Relaxed structures: P42/mnm GeO2(110) on P-3m1 ZrS2(0001)

4 cells of GeO2(110) on 6 of ZrS2(0001), with [1-10] along [1-100]; the film is strained by +2.4% and −4.1% in the plane and +1.7% along its normal. The learned potential PET-MAD placed the film on the substrate, for up to three pairs of terminations. DFT then relaxed up to 6 Å on each side of the interface, with the rest of the substrate held and the rest of the film rigid, and the same atoms of each slab alone.

The interface (48 Ge, 96 O, 48 S and 24 Zr atoms), relaxed in r2SCAN+rVV10:
216
Lattice="0 6.3703 0 -11.0336 0 0 0 0 56" pbc="T T F"
S -9.196 1.054 7.394
S -5.518 1.054 7.394
S -1.84 1.054 7.394
S -7.357 4.239 7.394
S -3.679 4.239 7.394
S -0.001 4.239 7.394
Zr -9.198 3.173 8.833
Zr -5.521 3.173 8.833
Zr -1.843 3.173 8.833
Zr -7.359 6.358 8.833
Zr -3.682 6.358 8.833
Zr -0.004 6.358 8.833
S -7.356 2.119 10.266
S -3.678 2.119 10.266
S 0 2.119 10.266
S -9.195 5.305 10.266
S -5.517 5.305 10.266
S -1.839 5.305 10.266
S -9.195 1.062 13.188
S -5.517 1.062 13.188
S -1.839 1.062 13.188
S -7.356 4.247 13.188
S -3.678 4.247 13.188
S 0 4.247 13.188
Zr -7.356 0 14.629
Zr -3.678 0 14.629
Zr 0 0 14.629
Zr -9.195 3.185 14.629
Zr -5.517 3.185 14.629
Zr -1.839 3.185 14.629
S -7.356 2.123 16.07
S -3.678 2.123 16.07
S 0 2.123 16.07
S -9.195 5.309 16.07
S -5.517 5.309 16.07
S -1.839 5.309 16.07
S -9.195 1.062 19.045
S -5.517 1.062 19.045
S -1.839 1.062 19.045
S -7.356 4.247 19.045
S -3.678 4.247 19.045
S 0 4.247 19.045
Zr -7.356 0 20.485
Zr -3.678 0 20.485
Zr 0 0 20.485
Zr -9.195 3.185 20.485
Zr -5.517 3.185 20.485
Zr -1.839 3.185 20.485
S -7.356 2.123 21.926
S -3.678 2.123 21.926
S 0 2.123 21.926
S -9.195 5.309 21.926
S -5.517 5.309 21.926
S -1.839 5.309 21.926
S -9.196 1.09 24.871
S -5.521 1.086 24.865
S -1.836 1.087 24.865
S -11.031 4.227 24.899
S -7.359 4.226 24.899
S -3.679 4.223 24.89
Zr -7.356 0 26.286
Zr -0.001 0.001 26.286
Zr -3.679 6.369 26.276
Zr -9.195 3.187 26.368
Zr -5.517 3.187 26.355
Zr -1.84 3.187 26.355
S -9.195 5.348 27.747
S -5.511 5.335 27.744
S -1.847 5.336 27.745
S -7.355 2.099 27.777
S -3.679 2.094 27.77
S -0.002 2.099 27.778
O -9.207 3.766 30.293
O -6.451 3.792 30.294
O -3.69 3.817 30.287
O -0.931 3.789 30.291
O -10.589 1.785 31.426
O -7.829 1.783 31.42
O -5.07 1.784 31.408
O -2.31 1.784 31.405
Ge -10.587 3.788 31.398
Ge -7.829 3.788 31.399
Ge -5.069 3.796 31.395
Ge -2.312 3.795 31.394
O -10.587 5.798 31.403
O -7.828 5.801 31.396
O -5.07 5.802 31.419
O -2.312 5.799 31.417
Ge -9.208 0.603 31.676
Ge -6.45 0.608 31.674
Ge -3.689 0.611 31.676
Ge -0.933 0.606 31.673
O -3.69 3.784 32.75
O -9.208 3.803 32.753
O -6.449 3.794 32.751
O -0.932 3.796 32.752
O -9.207 0.606 33.502
O -6.449 0.607 33.498
O -3.688 0.608 33.503
O -0.931 0.607 33.498
Ge -9.207 3.797 34.638
Ge -6.449 3.793 34.637
Ge -3.688 3.791 34.636
Ge -0.932 3.796 34.638
Ge -10.586 0.61 34.749
Ge -7.827 0.609 34.749
Ge -5.069 0.607 34.748
Ge -2.309 0.608 34.749
O -10.585 2.549 34.707
O -7.831 2.546 34.705
O -5.07 2.547 34.703
O -2.306 2.546 34.708
O -10.587 5.043 34.706
O -7.825 5.042 34.708
O -5.067 5.037 34.704
O -2.313 5.042 34.707
O -9.206 0.608 35.929
O -6.448 0.608 35.929
O -3.689 0.608 35.929
O -0.931 0.608 35.929
O -9.206 3.794 36.642
O -6.448 3.794 36.642
O -3.689 3.794 36.642
O -0.931 3.794 36.642
Ge -9.206 0.608 37.867
Ge -6.447 0.608 37.867
Ge -3.689 0.608 37.867
Ge -0.931 0.608 37.867
O -10.585 1.841 37.866
O -7.827 1.841 37.866
O -5.068 1.841 37.866
O -2.31 1.841 37.866
Ge -10.585 3.793 37.867
Ge -7.827 3.793 37.867
Ge -5.068 3.793 37.867
Ge -2.31 3.793 37.867
O -10.585 5.746 37.867
O -7.827 5.746 37.867
O -5.069 5.746 37.867
O -2.31 5.746 37.867
O -9.206 3.793 39.091
O -6.448 3.793 39.091
O -3.689 3.793 39.091
O -0.931 3.793 39.091
O -9.206 0.609 39.804
O -6.448 0.609 39.804
O -3.689 0.609 39.804
O -0.931 0.609 39.804
Ge -10.585 0.608 41.029
Ge -7.827 0.608 41.029
Ge -5.068 0.608 41.029
Ge -2.31 0.608 41.029
O -10.585 2.561 41.029
O -7.827 2.561 41.029
O -5.069 2.561 41.029
O -2.31 2.561 41.029
Ge -9.206 3.793 41.029
Ge -6.447 3.793 41.029
Ge -3.689 3.793 41.029
Ge -0.931 3.793 41.029
O -10.585 5.026 41.029
O -7.827 5.026 41.029
O -5.068 5.026 41.029
O -2.31 5.026 41.029
O -9.206 0.608 42.254
O -6.448 0.608 42.254
O -3.689 0.608 42.254
O -0.931 0.608 42.254
O -9.206 3.794 42.967
O -6.448 3.794 42.967
O -3.689 3.794 42.967
O -0.931 3.794 42.967
Ge -10.585 3.792 44.143
Ge -7.827 3.792 44.143
Ge -5.069 3.792 44.143
Ge -2.31 3.792 44.143
O -10.585 1.853 44.195
O -7.827 1.853 44.195
O -5.069 1.853 44.195
O -2.31 1.853 44.195
O -10.585 5.731 44.192
O -7.827 5.731 44.192
O -5.068 5.731 44.192
O -2.31 5.731 44.192
Ge -9.206 0.607 44.254
Ge -6.448 0.607 44.254
Ge -3.689 0.607 44.254
Ge -0.931 0.607 44.254
O -9.206 3.793 45.392
O -6.448 3.793 45.392
O -3.689 3.793 45.392
O -0.931 3.793 45.392
O -9.205 0.605 46.151
O -6.447 0.605 46.151
O -3.689 0.605 46.151
O -0.93 0.605 46.151
Ge -9.206 3.791 47.207
Ge -6.447 3.791 47.207
Ge -3.689 3.791 47.207
Ge -0.931 3.791 47.207
Ge -10.586 0.606 47.504
Ge -7.827 0.606 47.504
Ge -5.069 0.606 47.504
Ge -2.311 0.606 47.504
O -10.584 2.618 47.494
O -7.826 2.618 47.494
O -5.068 2.618 47.494
O -2.309 2.618 47.494
O -10.585 4.963 47.499
O -7.827 4.963 47.499
O -5.069 4.963 47.499
O -2.31 4.963 47.499
O -9.207 0.609 48.614
O -6.449 0.609 48.614
O -3.69 0.609 48.614
O -0.932 0.609 48.614

The strained slab of P42/mnm GeO2(110) alone (48 Ge and 96 O atoms), relaxed in r2SCAN+rVV10:
144
Lattice="0 6.3703 0 -11.0336 0 0 0 0 32" pbc="T T F"
O -9.207 3.798 6.833
O -6.448 3.798 6.832
O -3.69 3.798 6.831
O -0.93 3.798 6.832
Ge -10.586 3.797 7.936
Ge -7.827 3.797 7.936
Ge -5.069 3.797 7.935
Ge -2.31 3.797 7.934
O -10.586 1.787 7.962
O -7.827 1.787 7.963
O -5.069 1.789 7.963
O -2.311 1.787 7.962
O -10.586 5.807 7.964
O -7.827 5.808 7.964
O -5.069 5.806 7.963
O -2.312 5.807 7.963
Ge -9.207 0.612 8.238
Ge -6.447 0.612 8.238
Ge -3.691 0.613 8.238
Ge -0.932 0.612 8.238
O -9.206 3.797 9.297
O -6.448 3.796 9.297
O -3.689 3.797 9.297
O -0.933 3.798 9.297
O -9.207 0.612 10.056
O -6.449 0.613 10.056
O -3.69 0.613 10.056
O -0.931 0.612 10.056
Ge -9.207 3.798 11.186
Ge -6.448 3.798 11.186
Ge -3.69 3.798 11.186
Ge -0.931 3.798 11.186
Ge -10.586 0.613 11.303
Ge -7.828 0.613 11.303
Ge -5.069 0.613 11.303
Ge -2.311 0.613 11.303
O -10.586 2.551 11.257
O -7.827 2.552 11.255
O -5.069 2.552 11.256
O -2.311 2.551 11.255
O -10.586 5.044 11.256
O -7.828 5.044 11.255
O -5.069 5.045 11.257
O -2.31 5.045 11.255
O -9.207 0.613 12.481
O -6.449 0.613 12.481
O -3.69 0.613 12.481
O -0.932 0.613 12.481
O -9.207 3.798 13.194
O -6.449 3.798 13.194
O -3.69 3.798 13.194
O -0.932 3.798 13.194
Ge -9.207 0.613 14.419
Ge -6.448 0.613 14.419
Ge -3.69 0.613 14.419
Ge -0.931 0.613 14.419
O -10.586 1.845 14.418
O -7.828 1.845 14.418
O -5.069 1.845 14.418
O -2.311 1.845 14.418
Ge -10.586 3.798 14.419
Ge -7.828 3.798 14.419
Ge -5.069 3.798 14.419
Ge -2.311 3.798 14.419
O -10.586 5.751 14.419
O -7.828 5.751 14.419
O -5.069 5.751 14.419
O -2.311 5.751 14.419
O -9.207 3.798 15.644
O -6.449 3.798 15.644
O -3.69 3.798 15.644
O -0.932 3.798 15.644
O -9.207 0.613 16.357
O -6.449 0.613 16.357
O -3.69 0.613 16.357
O -0.932 0.613 16.357
Ge -10.586 0.613 17.582
Ge -7.828 0.613 17.582
Ge -5.069 0.613 17.582
Ge -2.311 0.613 17.582
O -10.586 2.566 17.582
O -7.828 2.566 17.582
O -5.069 2.566 17.582
O -2.311 2.566 17.582
Ge -9.207 3.798 17.582
Ge -6.448 3.798 17.582
Ge -3.69 3.798 17.582
Ge -0.931 3.798 17.582
O -10.586 5.03 17.581
O -7.828 5.03 17.581
O -5.069 5.03 17.581
O -2.311 5.03 17.581
O -9.207 0.613 18.806
O -6.449 0.613 18.806
O -3.69 0.613 18.806
O -0.932 0.613 18.806
O -9.207 3.798 19.519
O -6.449 3.798 19.519
O -3.69 3.798 19.519
O -0.932 3.798 19.519
O -10.586 1.858 20.747
O -7.828 1.858 20.747
O -5.069 1.858 20.747
O -2.311 1.858 20.747
Ge -10.586 3.796 20.695
Ge -7.828 3.796 20.695
Ge -5.069 3.796 20.695
Ge -2.311 3.796 20.695
O -10.586 5.736 20.745
O -7.828 5.736 20.745
O -5.069 5.736 20.745
O -2.311 5.736 20.745
Ge -9.207 0.612 20.806
Ge -6.449 0.612 20.806
Ge -3.69 0.612 20.806
Ge -0.932 0.612 20.806
O -9.207 3.797 21.944
O -6.449 3.797 21.944
O -3.69 3.797 21.944
O -0.932 3.797 21.944
O -9.206 0.609 22.704
O -6.448 0.609 22.704
O -3.689 0.609 22.704
O -0.931 0.609 22.704
Ge -9.207 3.796 23.759
Ge -6.448 3.796 23.759
Ge -3.69 3.796 23.759
Ge -0.931 3.796 23.759
O -10.585 2.622 24.046
O -7.827 2.622 24.046
O -5.068 2.622 24.046
O -2.31 2.622 24.046
Ge -10.587 0.61 24.056
Ge -7.828 0.61 24.056
Ge -5.07 0.61 24.056
Ge -2.311 0.61 24.056
O -10.586 4.968 24.051
O -7.828 4.968 24.051
O -5.069 4.968 24.051
O -2.311 4.968 24.051
O -9.208 0.613 25.166
O -6.449 0.613 25.166
O -3.691 0.613 25.166
O -0.932 0.613 25.166
